Relaxed point defects in AgGaZnSe3 (C2221)

Each is one defect in a periodic cell, named by the atoms that it adds and removes. Nearby atoms may have rearranged, and its site needn't be the most stable one. Unless it was free, the lattice is the bulk crystal's, which may come from another functional.

One Zn vacancy (Ag12Ga12Se36Zn11), relaxed in r2SCAN:
71
Lattice="0 0 -11.587 8.3753 8.948 0 16.7505 0 -11.587" pbc="T T T"
Ag 15.2 0.071 -20.367
Ga 18.147 2.986 -20.276
Zn 20.909 5.988 -20.302
Se 16.721 1.626 -18.853
Se 19.6 4.378 -18.929
Se 22.287 7.382 -18.728
Zn 12.537 0 -17.38
Ga 15.344 2.978 -17.372
Ag 18.223 5.979 -17.368
Se 13.912 1.566 -16.033
Se 13.904 7.54 -16.046
Se 8.367 1.36 -15.939
Se 16.758 4.328 -15.932
Se 11.225 4.57 -15.831
Se 19.616 7.538 -15.806
Zn 4.229 0.001 -14.467
Ga 9.84 0.082 -14.472
Zn 12.533 2.96 -14.459
Ga 18.138 2.975 -14.457
Ga 9.771 5.962 -14.484
Ag 15.32 5.984 -14.469
Zn 21.055 6.003 -14.443
Ag 23.575 8.877 -14.394
Se 19.596 4.405 -13.161
Se 11.325 1.351 -13.135
Se 11.214 7.384 -13.147
Se 16.707 1.643 -13.032
Se 8.428 4.583 -13.016
Se 16.794 7.624 -13.046
Se 5.534 1.417 -12.907
Se 13.909 4.41 -12.929
Se 22.19 7.378 -12.818
Ga 6.94 5.963 -11.65
Ag 1.405 0 -11.587
Ga 7.008 0 -11.587
Ag 9.922 2.898 -11.631
Zn 4.145 3.003 -11.581
Zn 12.521 5.945 -11.593
Ga 15.315 2.985 -11.524
Ag 18.297 6.05 -11.543
Se 13.815 1.57 -10.356
Se 13.909 7.531 -10.267
Se 16.804 4.365 -10.158
Se 5.534 4.538 -10.245
Se 8.419 1.324 -10.128
Se 8.332 7.305 -10.142
Se 2.839 1.564 -10.027
Se 11.22 4.543 -10.013
Se 19.7 7.597 -10.039
Zn 12.68 2.945 -8.73
Ag 6.945 2.964 -8.705
Ag 15.306 5.942 -8.699
Ga 9.763 5.973 -8.717
Zn 12.604 8.947 -8.707
Ga 18.216 8.867 -8.702
Se 11.241 1.41 -7.368
Se 11.212 7.392 -7.371
Se 8.383 4.62 -7.242
Se 16.743 7.588 -7.234
Se 5.529 1.408 -7.128
Se 13.9 4.402 -7.116
Ag 1.422 0 -5.793
Ga 6.986 0 -5.793
Zn 4.146 2.966 -5.786
Ag 9.847 2.969 -5.806
Ga 6.969 5.97 -5.802
Zn 12.522 5.983 -5.801
Se 5.525 4.546 -4.471
Se 8.346 7.322 -4.321
Se 2.836 1.556 -4.216
Ag 6.931 3.006 -2.888
